Relaxed surfaces of Hf7Rh2B11 (Cmcm)

Miller indices refer to the conventional cell with roughly a = 3.5 Å, b = 81.3 Å, c = 3.1 Å. A slab's termination, or an adsorbate's site, needn't be the most stable one. Unless it was free, the lattice is the bulk crystal's, which may come from another functional.

A (010) slab (22 B, 14 Hf and 4 Rh atoms), relaxed in r2SCAN:
40
Lattice="3.1429 0 0 0 3.4716 0 0 0 53.885" pbc="T T F"
Rh 0.786 0 7.573
Hf 2.357 1.736 8.802
Rh 0.786 0 10.423
Hf 2.357 1.736 12.036
B 0.786 0 12.886
B 2.357 0 13.798
Hf 0.786 1.736 14.704
B 2.357 0 15.622
B 0.786 0 16.528
Hf 2.357 1.736 17.425
B 0.786 0 18.338
B 2.357 0 19.241
Hf 0.786 1.736 20.152
B 2.357 0 21.054
B 0.786 0 21.96
Hf 2.357 1.736 22.867
B 0.786 0 23.772
B 2.357 0 24.678
Hf 0.786 1.736 25.584
B 2.357 0 26.49
B 0.786 0 27.395
Hf 2.357 1.736 28.301
B 0.786 0 29.207
B 2.357 0 30.113
Hf 0.786 1.736 31.018
B 2.357 0 31.925
B 0.786 0 32.831
Hf 2.357 1.736 33.733
B 0.786 0 34.644
B 2.357 0 35.547
Hf 0.786 1.736 36.46
B 2.357 0 37.357
B 0.786 0 38.263
Hf 2.357 1.736 39.181
B 0.786 0 40.087
B 2.357 0 40.999
Hf 0.786 1.736 41.849
Rh 2.357 0 43.462
Hf 0.786 1.736 45.083
Rh 2.357 0 46.312

A (010) slab with B11Hf7 beyond the crystal's formula (88 B, 56 Hf and 14 Rh atoms), relaxed in r2SCAN:
158
Lattice="4.6829 0 0 0.4644 4.6599 0 0 0 94.5381" pbc="T T F"
Rh 3.101 1.747 7.596
Hf 0.76 1.747 8.838
Hf 3.333 4.077 8.837
Rh 0.992 4.077 10.304
Rh 3.101 1.747 10.437
Hf 0.76 1.747 12.028
Hf 3.333 4.077 12.028
B 3.101 1.747 12.881
B 0.992 4.077 12.883
B 4.157 0.581 13.794
B 2.045 2.914 13.794
Hf 1.816 0.584 14.699
Hf 4.386 2.911 14.699
B 4.155 0.583 15.619
B 2.047 2.912 15.619
B 3.101 1.747 16.527
B 0.992 4.077 16.524
Hf 0.76 1.747 17.422
Hf 3.333 4.077 17.422
B 3.101 1.747 18.336
B 0.992 4.077 18.335
B 4.156 0.582 19.238
B 2.046 2.913 19.238
Hf 1.814 0.583 20.148
Hf 4.388 2.912 20.148
B 4.156 0.582 21.052
B 2.046 2.913 21.052
B 3.101 1.747 21.958
B 0.992 4.077 21.958
Hf 0.76 1.747 22.865
Hf 3.333 4.077 22.865
B 3.101 1.747 23.77
B 0.992 4.077 23.77
B 4.156 0.582 24.677
B 2.046 2.912 24.677
Hf 1.814 0.583 25.583
Hf 4.388 2.912 25.583
B 4.156 0.582 26.489
B 2.046 2.912 26.489
B 3.101 1.747 27.394
B 0.992 4.077 27.394
Hf 0.76 1.747 28.3
Hf 3.333 4.077 28.3
B 3.101 1.747 29.206
B 0.992 4.077 29.206
B 4.156 0.582 30.112
B 2.046 2.912 30.112
Hf 1.814 0.583 31.018
Hf 4.388 2.912 31.018
B 4.156 0.582 31.925
B 2.046 2.912 31.925
B 3.101 1.747 32.83
B 0.992 4.077 32.83
Hf 0.76 1.747 33.733
Hf 3.333 4.077 33.733
B 3.101 1.747 34.644
B 0.992 4.077 34.645
B 4.156 0.582 35.548
B 2.046 2.912 35.548
Hf 1.814 0.583 36.459
Hf 4.388 2.912 36.459
B 4.156 0.582 37.357
B 2.046 2.912 37.357
B 3.101 1.747 38.265
B 0.992 4.077 38.265
Hf 0.76 1.747 39.184
Hf 3.333 4.077 39.184
B 3.101 1.747 40.087
B 0.992 4.077 40.087
B 4.156 0.582 40.993
B 2.046 2.912 40.993
Hf 1.814 0.582 41.87
Hf 4.388 2.912 41.87
Rh 4.156 0.583 43.461
Rh 2.046 2.912 43.461
Hf 1.814 0.582 45.152
Hf 4.388 2.912 45.152
Rh 4.156 0.583 46.382
Rh 2.046 2.912 46.382
Rh 1.814 0.582 48.156
Rh 4.388 2.912 48.156
Hf 4.156 0.583 49.387
Hf 2.046 2.912 49.387
Rh 1.814 0.582 51.077
Rh 4.388 2.912 51.077
Hf 4.156 0.582 52.668
Hf 2.046 2.912 52.668
B 1.814 0.582 53.545
B 4.388 2.912 53.545
B 0.76 1.747 54.451
B 3.333 4.077 54.451
Hf 3.101 1.747 55.354
Hf 0.992 4.077 55.354
B 0.76 1.747 56.274
B 3.333 4.077 56.274
B 1.814 0.582 57.181
B 4.388 2.912 57.181
Hf 4.156 0.582 58.079
Hf 2.046 2.912 58.079
B 1.814 0.582 58.99
B 4.388 2.912 58.99
B 0.76 1.747 59.894
B 3.333 4.077 59.894
Hf 3.101 1.747 60.805
Hf 0.992 4.077 60.805
B 0.76 1.747 61.708
B 3.333 4.077 61.708
B 1.814 0.582 62.613
B 4.388 2.912 62.613
Hf 4.156 0.582 63.52
Hf 2.046 2.912 63.52
B 1.814 0.582 64.426
B 4.388 2.912 64.426
B 0.76 1.747 65.332
B 3.333 4.077 65.332
Hf 3.101 1.747 66.238
Hf 0.992 4.077 66.238
B 0.76 1.747 67.144
B 3.333 4.077 67.144
B 1.814 0.583 68.049
B 4.388 2.912 68.049
Hf 4.156 0.582 68.955
Hf 2.046 2.912 68.955
B 1.814 0.583 69.862
B 4.388 2.912 69.862
B 0.76 1.747 70.768
B 3.333 4.077 70.768
Hf 3.101 1.747 71.674
Hf 0.992 4.077 71.674
B 0.76 1.747 72.58
B 3.333 4.077 72.58
B 1.814 0.583 73.486
B 4.388 2.912 73.486
Hf 4.155 0.582 74.39
Hf 2.047 2.913 74.39
B 1.814 0.583 75.3
B 4.388 2.912 75.3
B 0.76 1.747 76.204
B 3.333 4.077 76.202
Hf 3.101 1.747 77.116
Hf 0.992 4.077 77.116
B 0.76 1.747 78.014
B 3.333 4.077 78.012
B 1.815 0.582 78.92
B 4.387 2.913 78.92
Hf 4.154 0.581 79.839
Hf 2.048 2.914 79.839
B 1.813 0.584 80.744
B 4.389 2.911 80.744
B 0.76 1.747 81.655
B 3.333 4.077 81.657
Hf 3.101 1.747 82.511
Hf 0.992 4.077 82.511
Rh 3.333 4.077 84.101
Rh 0.76 1.747 84.234
Hf 3.101 1.747 85.701
Hf 0.992 4.077 85.701
Rh 3.333 4.077 86.942

A (010) slab with B11Hf5 beyond the crystal's formula (44 B, 26 Hf and 6 Rh atoms), relaxed in r2SCAN:
76
Lattice="3.1429 0 0 0 3.4716 0 0 0 88.6934" pbc="T T F"
Rh 0.786 0 7.722
Hf 2.357 1.736 9.023
B 0.786 0 9.986
B 2.357 0 10.883
Hf 0.786 1.736 11.782
B 2.357 0 12.694
B 0.786 0 13.603
Hf 2.357 1.736 14.507
B 0.786 0 15.412
B 2.357 0 16.318
Hf 0.786 1.736 17.226
B 2.357 0 18.13
B 0.786 0 19.036
Hf 2.357 1.736 19.941
B 0.786 0 20.847
B 2.357 0 21.753
Hf 0.786 1.736 22.659
B 2.357 0 23.565
B 0.786 0 24.47
Hf 2.357 1.736 25.376
B 0.786 0 26.282
B 2.357 0 27.188
Hf 0.786 1.736 28.094
B 2.357 0 29
B 0.786 0 29.906
Hf 2.357 1.736 30.809
B 0.786 0 31.72
B 2.357 0 32.623
Hf 0.786 1.736 33.535
B 2.357 0 34.433
B 0.786 0 35.339
Hf 2.357 1.736 36.26
B 0.786 0 37.163
B 2.357 0 38.069
Hf 0.786 1.736 38.947
Rh 2.357 0 40.539
Hf 0.786 1.736 42.228
Rh 2.357 0 43.461
Rh 0.786 1.736 45.232
Hf 2.357 0 46.465
Rh 0.786 1.736 48.154
Hf 2.357 0 49.747
B 0.786 1.736 50.624
B 2.357 1.736 51.53
Hf 0.786 0 52.433
B 2.357 1.736 53.354
B 0.786 1.736 54.26
Hf 2.357 0 55.158
B 0.786 1.736 56.07
B 2.357 1.736 56.974
Hf 0.786 0 57.885
B 2.357 1.736 58.787
B 0.786 1.736 59.693
Hf 2.357 0 60.6
B 0.786 1.736 61.505
B 2.357 1.736 62.411
Hf 0.786 0 63.317
B 2.357 1.736 64.224
B 0.786 1.736 65.128
Hf 2.357 0 66.034
B 0.786 1.736 66.94
B 2.357 1.736 67.846
Hf 0.786 0 68.752
B 2.357 1.736 69.658
B 0.786 1.736 70.563
Hf 2.357 0 71.468
B 0.786 1.736 72.376
B 2.357 1.736 73.282
Hf 0.786 0 74.186
B 2.357 1.736 75.09
B 0.786 1.736 75.999
Hf 2.357 0 76.912
B 0.786 1.736 77.81
B 2.357 1.736 78.708
Hf 0.786 0 79.67
Rh 2.357 1.736 80.971

A (010) slab with Hf2Rh2 beyond the crystal's formula (22 B, 16 Hf and 6 Rh atoms), relaxed in r2SCAN:
44
Lattice="3.1429 0 0 0 3.4716 0 0 0 59.8864" pbc="T T F"
Hf 0.786 0 7.66
Rh 2.357 1.736 8.681
Rh 0.786 0 10.444
Hf 2.357 1.736 11.737
Rh 0.786 0 13.413
Hf 2.357 1.736 15.017
B 0.786 0 15.891
B 2.357 0 16.798
Hf 0.786 1.736 17.701
B 2.357 0 18.622
B 0.786 0 19.528
Hf 2.357 1.736 20.426
B 0.786 0 21.338
B 2.357 0 22.241
Hf 0.786 1.736 23.152
B 2.357 0 24.055
B 0.786 0 24.961
Hf 2.357 1.736 25.867
B 0.786 0 26.773
B 2.357 0 27.678
Hf 0.786 1.736 28.585
B 2.357 0 29.491
B 0.786 0 30.395
Hf 2.357 1.736 31.302
B 0.786 0 32.208
B 2.357 0 33.114
Hf 0.786 1.736 34.019
B 2.357 0 34.926
B 0.786 0 35.832
Hf 2.357 1.736 36.734
B 0.786 0 37.645
B 2.357 0 38.548
Hf 0.786 1.736 39.461
B 2.357 0 40.358
B 0.786 0 41.264
Hf 2.357 1.736 42.185
B 0.786 0 43.088
B 2.357 0 43.995
Hf 0.786 1.736 44.869
Rh 2.357 0 46.473
Hf 0.786 1.736 48.149
Rh 2.357 0 49.443
Rh 0.786 1.736 51.205
Hf 2.357 0 52.226

A (010) slab with Hf4Rh4 beyond the crystal's formula (22 B, 18 Hf and 8 Rh atoms), relaxed in r2SCAN:
48
Lattice="3.1429 0 0 0 3.4716 0 0 0 66.4555" pbc="T T F"
Hf 0.786 0 7.733
Rh 2.357 1.736 9.026
Hf 0.786 0 10.862
Rh 2.357 1.736 12.019
Rh 0.786 0 13.761
Hf 2.357 1.736 15.015
Rh 0.786 0 16.704
Hf 2.357 1.736 18.298
B 0.786 0 19.177
B 2.357 0 20.083
Hf 0.786 1.736 20.985
B 2.357 0 21.906
B 0.786 0 22.812
Hf 2.357 1.736 23.711
B 0.786 0 24.622
B 2.357 0 25.526
Hf 0.786 1.736 26.436
B 2.357 0 27.339
B 0.786 0 28.245
Hf 2.357 1.736 29.152
B 0.786 0 30.057
B 2.357 0 30.963
Hf 0.786 1.736 31.869
B 2.357 0 32.776
B 0.786 0 33.68
Hf 2.357 1.736 34.586
B 0.786 0 35.493
B 2.357 0 36.398
Hf 0.786 1.736 37.304
B 2.357 0 38.21
B 0.786 0 39.116
Hf 2.357 1.736 40.019
B 0.786 0 40.93
B 2.357 0 41.833
Hf 0.786 1.736 42.745
B 2.357 0 43.644
B 0.786 0 44.549
Hf 2.357 1.736 45.47
B 0.786 0 46.372
B 2.357 0 47.278
Hf 0.786 1.736 48.158
Rh 2.357 0 49.752
Hf 0.786 1.736 51.441
Rh 2.357 0 52.695
Rh 0.786 1.736 54.437
Hf 2.357 0 55.593
Rh 0.786 1.736 57.43
Hf 2.357 0 58.722

A (010) slab with B4Hf6Rh4 beyond the crystal's formula (26 B, 20 Hf and 8 Rh atoms), relaxed in r2SCAN:
54
Lattice="3.1429 0 0 0 3.4716 0 0 0 71.8247" pbc="T T F"
Hf 2.357 0 7.559
B 0.786 1.736 8.366
B 2.357 1.736 9.258
Hf 0.786 0 10.169
Rh 2.357 1.736 11.777
Hf 0.786 0 13.462
Rh 2.357 1.736 14.713
Rh 0.786 0 16.475
Hf 2.357 1.736 17.702
Rh 0.786 0 19.393
Hf 2.357 1.736 20.985
B 0.786 0 21.863
B 2.357 0 22.769
Hf 0.786 1.736 23.671
B 2.357 0 24.592
B 0.786 0 25.498
Hf 2.357 1.736 26.396
B 0.786 0 27.308
B 2.357 0 28.211
Hf 0.786 1.736 29.122
B 2.357 0 30.024
B 0.786 0 30.93
Hf 2.357 1.736 31.837
B 0.786 0 32.742
B 2.357 0 33.648
Hf 0.786 1.736 34.554
B 2.357 0 35.46
B 0.786 0 36.365
Hf 2.357 1.736 37.271
B 0.786 0 38.177
B 2.357 0 39.083
Hf 0.786 1.736 39.988
B 2.357 0 40.895
B 0.786 0 41.801
Hf 2.357 1.736 42.703
B 0.786 0 43.614
B 2.357 0 44.517
Hf 0.786 1.736 45.429
B 2.357 0 46.327
B 0.786 0 47.233
Hf 2.357 1.736 48.153
B 0.786 0 49.056
B 2.357 0 49.962
Hf 0.786 1.736 50.839
Rh 2.357 0 52.432
Hf 0.786 1.736 54.122
Rh 2.357 0 55.35
Rh 0.786 1.736 57.111
Hf 2.357 0 58.363
Rh 0.786 1.736 60.048
Hf 2.357 0 61.655
B 0.786 1.736 62.567
B 2.357 1.736 63.458
Hf 0.786 0 64.266
